Relaxed surfaces of ScTiN2 (P63/mmc)

Miller indices refer to the conventional cell with roughly a = 3.0 Å, c = 10.6 Å. A slab's termination, or an adsorbate's site, needn't be the most stable one. Unless it was free, the lattice is the bulk crystal's, which may come from another functional.

A (10-10) slab (32 N, 16 Sc and 16 Ti atoms), relaxed in RPBE:
64
Lattice="3.0726 0 0 0 20.8574 0 0 0 26.4308" pbc="T T F"
Ti 1.536 7.822 7.791
Ti 1.536 18.25 7.791
N 0 6.506 8.277
N 0 9.136 8.276
N 0 16.935 8.277
N 0 19.565 8.276
Sc 1.536 5.238 9.247
Sc 1.536 10.405 9.247
Sc 1.536 15.667 9.247
Sc 1.536 20.833 9.247
N 0 1.283 10.104
N 0 3.931 10.104
N 0 11.711 10.104
N 0 14.36 10.104
Ti 0 7.821 10.174
Ti 0 18.25 10.174
Ti 1.536 2.607 10.872
Ti 1.536 13.036 10.872
N 1.536 6.518 11.004
N 1.536 9.125 11.005
N 1.536 16.947 11.004
N 1.536 19.553 11.005
Sc 0 0.007 11.894
Sc 0 5.207 11.894
Sc 0 10.436 11.894
Sc 0 15.636 11.894
N 1.536 1.348 12.743
N 1.536 3.867 12.743
N 1.536 11.776 12.743
N 1.536 14.295 12.743
Ti 1.536 7.822 12.794
Ti 1.536 18.25 12.794
Ti 0 2.607 13.636
Ti 0 13.036 13.636
N 0 6.562 13.688
N 0 9.081 13.688
N 0 16.991 13.688
N 0 19.51 13.688
Sc 1.536 5.221 14.536
Sc 1.536 10.422 14.536
Sc 1.536 15.65 14.536
Sc 1.536 20.85 14.536
N 0 1.304 15.426
N 0 3.91 15.426
N 0 11.733 15.426
N 0 14.339 15.426
Ti 0 7.821 15.559
Ti 0 18.25 15.559
Ti 1.536 2.607 16.257
N 1.536 6.497 16.326
N 1.536 9.146 16.326
Ti 1.536 13.036 16.257
N 1.536 16.926 16.326
N 1.536 19.575 16.326
Sc 0 0.024 17.183
Sc 0 5.19 17.184
Sc 0 10.453 17.183
Sc 0 15.619 17.184
N 1.536 1.292 18.155
N 1.536 3.922 18.154
N 1.536 11.721 18.155
N 1.536 14.351 18.154
Ti 0 2.607 18.64
Ti 0 13.036 18.64

A (10-10) slab with H added as an adsorbate (1 H, 64 N, 32 Sc and 32 Ti atoms, net moment 0.5 μB), relaxed in RPBE with the first 64 atoms held:
129
Lattice="6.1452 0 0 0 20.8574 0 0 0 26.4308" pbc="T T F"
Ti 1.536 7.822 6.541
Ti 4.609 7.822 6.541
Ti 1.536 18.25 6.541
Ti 4.609 18.25 6.541
N 0 6.506 7.027
N 3.073 6.506 7.027
N 0 9.136 7.026
N 3.073 9.136 7.026
N 0 16.935 7.027
N 3.073 16.935 7.027
N 0 19.565 7.026
N 3.073 19.565 7.026
Sc 1.536 5.238 7.997
Sc 4.609 5.238 7.997
Sc 1.536 10.405 7.997
Sc 4.609 10.405 7.997
Sc 1.536 15.667 7.997
Sc 4.609 15.667 7.997
Sc 1.536 20.833 7.997
Sc 4.609 20.833 7.997
N 0 1.283 8.854
N 3.073 1.283 8.854
N 0 3.931 8.854
N 3.073 3.931 8.854
Ti 0 7.821 8.924
Ti 3.073 7.821 8.924
N 0 11.711 8.854
N 3.073 11.711 8.854
N 0 14.36 8.854
N 3.073 14.36 8.854
Ti 0 18.25 8.924
Ti 3.073 18.25 8.924
Ti 1.536 2.607 9.622
Ti 4.609 2.607 9.622
Ti 1.536 13.036 9.622
Ti 4.609 13.036 9.622
N 1.536 6.518 9.754
N 4.609 6.518 9.754
N 1.536 9.125 9.755
N 4.609 9.125 9.755
N 1.536 16.947 9.754
N 4.609 16.947 9.754
N 1.536 19.553 9.755
N 4.609 19.553 9.755
Sc 0 0.007 10.644
Sc 3.073 0.007 10.644
Sc 0 5.207 10.644
Sc 3.073 5.207 10.644
Sc 0 10.436 10.644
Sc 3.073 10.436 10.644
Sc 0 15.636 10.644
Sc 3.073 15.636 10.644
N 1.536 1.348 11.493
N 4.609 1.348 11.493
N 1.536 3.867 11.493
N 4.609 3.867 11.493
Ti 1.536 7.822 11.544
Ti 4.609 7.822 11.544
N 1.536 11.776 11.493
N 4.609 11.776 11.493
N 1.536 14.295 11.493
N 4.609 14.295 11.493
Ti 1.536 18.25 11.544
Ti 4.609 18.25 11.544
Ti 0 2.607 12.388
Ti 3.072 2.607 12.388
N 0 6.563 12.438
N 3.072 6.563 12.438
N 3.073 9.083 12.438
N 6.144 9.083 12.438
Ti 0.008 13.036 12.38
Ti 3.064 13.036 12.38
N 3.073 16.989 12.438
N 6.144 16.989 12.438
N 0 19.509 12.438
N 3.072 19.509 12.438
Sc 1.536 5.224 13.288
Sc 4.609 5.223 13.288
Sc 1.536 10.424 13.283
Sc 4.609 10.425 13.284
Sc 1.536 15.648 13.283
Sc 4.609 15.646 13.284
Sc 1.536 20.847 13.288
Sc 4.609 20.848 13.287
N 0 1.303 14.176
N 3.073 1.303 14.176
N 0 3.911 14.176
N 3.073 3.911 14.176
N 0.006 11.743 14.175
N 3.067 11.743 14.175
N 0.006 14.329 14.175
N 3.067 14.329 14.175
Ti 3.076 7.833 14.314
Ti 6.142 7.833 14.314
Ti 3.076 18.239 14.314
Ti 6.142 18.239 14.314
Ti 1.536 2.607 15.007
Ti 4.609 2.607 15.008
Ti 1.536 13.036 15.023
Ti 4.609 13.036 14.988
N 1.536 6.498 15.08
N 4.609 6.496 15.079
N 1.536 9.144 15.065
N 4.609 9.144 15.072
N 1.536 16.928 15.065
N 4.609 16.928 15.072
N 1.536 19.574 15.08
N 4.609 19.576 15.079
Sc 0 0.023 15.934
Sc 3.072 0.023 15.934
Sc 0 5.191 15.934
Sc 3.072 5.191 15.934
Sc 0.01 10.478 15.93
Sc 3.063 10.478 15.93
Sc 0.01 15.594 15.93
Sc 3.063 15.594 15.93
N 4.609 11.729 16.814
N 4.609 14.342 16.813
N 1.536 1.292 16.905
N 4.609 1.292 16.905
N 1.536 3.923 16.905
N 4.609 3.923 16.905
N 1.536 11.742 16.911
N 1.536 14.33 16.911
Ti 0 2.607 17.388
Ti 3.073 2.607 17.388
Ti 3.176 13.036 17.48
Ti 6.042 13.036 17.48
H 4.609 13.036 18.911

A (10-10) slab with H added as an adsorbate (1 H, 64 N, 32 Sc and 32 Ti atoms, net moment 0.5 μB), relaxed in RPBE with the first 64 atoms held:
129
Lattice="6.1452 0 0 0 20.8574 0 0 0 26.4308" pbc="T T F"
Ti 1.536 7.822 6.541
Ti 4.609 7.822 6.541
Ti 1.536 18.25 6.541
Ti 4.609 18.25 6.541
N 0 6.506 7.027
N 3.073 6.506 7.027
N 0 9.136 7.026
N 3.073 9.136 7.026
N 0 16.935 7.027
N 3.073 16.935 7.027
N 0 19.565 7.026
N 3.073 19.565 7.026
Sc 1.536 5.238 7.997
Sc 4.609 5.238 7.997
Sc 1.536 10.405 7.997
Sc 4.609 10.405 7.997
Sc 1.536 15.667 7.997
Sc 4.609 15.667 7.997
Sc 1.536 20.833 7.997
Sc 4.609 20.833 7.997
N 0 1.283 8.854
N 3.073 1.283 8.854
N 0 3.931 8.854
N 3.073 3.931 8.854
Ti 0 7.821 8.924
Ti 3.073 7.821 8.924
N 0 11.711 8.854
N 3.073 11.711 8.854
N 0 14.36 8.854
N 3.073 14.36 8.854
Ti 0 18.25 8.924
Ti 3.073 18.25 8.924
Ti 1.536 2.607 9.622
Ti 4.609 2.607 9.622
Ti 1.536 13.036 9.622
Ti 4.609 13.036 9.622
N 1.536 6.518 9.754
N 4.609 6.518 9.754
N 1.536 9.125 9.755
N 4.609 9.125 9.755
N 1.536 16.947 9.754
N 4.609 16.947 9.754
N 1.536 19.553 9.755
N 4.609 19.553 9.755
Sc 0 0.007 10.644
Sc 3.073 0.007 10.644
Sc 0 5.207 10.644
Sc 3.073 5.207 10.644
Sc 0 10.436 10.644
Sc 3.073 10.436 10.644
Sc 0 15.636 10.644
Sc 3.073 15.636 10.644
N 1.536 1.348 11.493
N 4.609 1.348 11.493
N 1.536 3.867 11.493
N 4.609 3.867 11.493
Ti 1.536 7.822 11.544
Ti 4.609 7.822 11.544
N 1.536 11.776 11.493
N 4.609 11.776 11.493
N 1.536 14.295 11.493
N 4.609 14.295 11.493
Ti 1.536 18.25 11.544
Ti 4.609 18.25 11.544
Ti 0 2.607 12.391
Ti 3.073 2.607 12.373
N 0 6.561 12.437
N 3.073 6.561 12.438
N 0 9.08 12.439
N 3.073 9.081 12.439
Ti 0 13.036 12.388
Ti 3.073 13.036 12.388
N 0 16.991 12.439
N 3.073 16.99 12.439
N 0 19.511 12.437
N 3.073 19.511 12.438
Sc 1.535 5.222 13.283
Sc 4.61 5.222 13.283
Sc 1.536 10.421 13.287
Sc 4.609 10.421 13.287
Sc 1.536 15.651 13.287
Sc 4.609 15.651 13.287
Sc 1.535 20.849 13.283
Sc 4.61 20.849 13.283
N 0 1.313 14.19
N 3.073 1.307 14.17
N 0 3.901 14.19
N 3.073 3.906 14.17
N 0 11.732 14.176
N 3.073 11.732 14.176
N 0 14.339 14.176
N 3.073 14.34 14.176
Ti 0 7.819 14.311
Ti 3.073 7.817 14.31
Ti 0 18.253 14.311
Ti 3.073 18.254 14.31
Ti 1.579 2.607 14.988
Ti 4.566 2.607 14.988
Ti 1.536 13.036 15.008
Ti 4.609 13.036 15.008
N 1.538 6.494 15.076
N 4.608 6.494 15.076
N 1.536 9.144 15.078
N 4.609 9.144 15.078
N 1.536 16.927 15.078
N 4.609 16.927 15.078
N 1.537 19.577 15.076
N 4.608 19.577 15.076
Sc 0 0.035 15.933
Sc 3.073 0.025 15.931
Sc 0 5.179 15.932
Sc 3.073 5.188 15.931
Sc 0 10.452 15.934
Sc 3.073 10.452 15.934
Sc 0 15.619 15.934
Sc 3.073 15.619 15.934
N 1.531 1.312 16.88
N 4.614 1.312 16.88
N 1.531 3.902 16.881
N 4.615 3.902 16.881
N 1.536 11.72 16.904
N 4.609 11.72 16.904
N 1.536 14.351 16.904
N 4.609 14.351 16.904
Ti 3.073 2.606 17.396
Ti 0 13.035 17.388
Ti 3.073 13.036 17.388
Ti 0 2.607 17.492
H 0 2.606 19.267
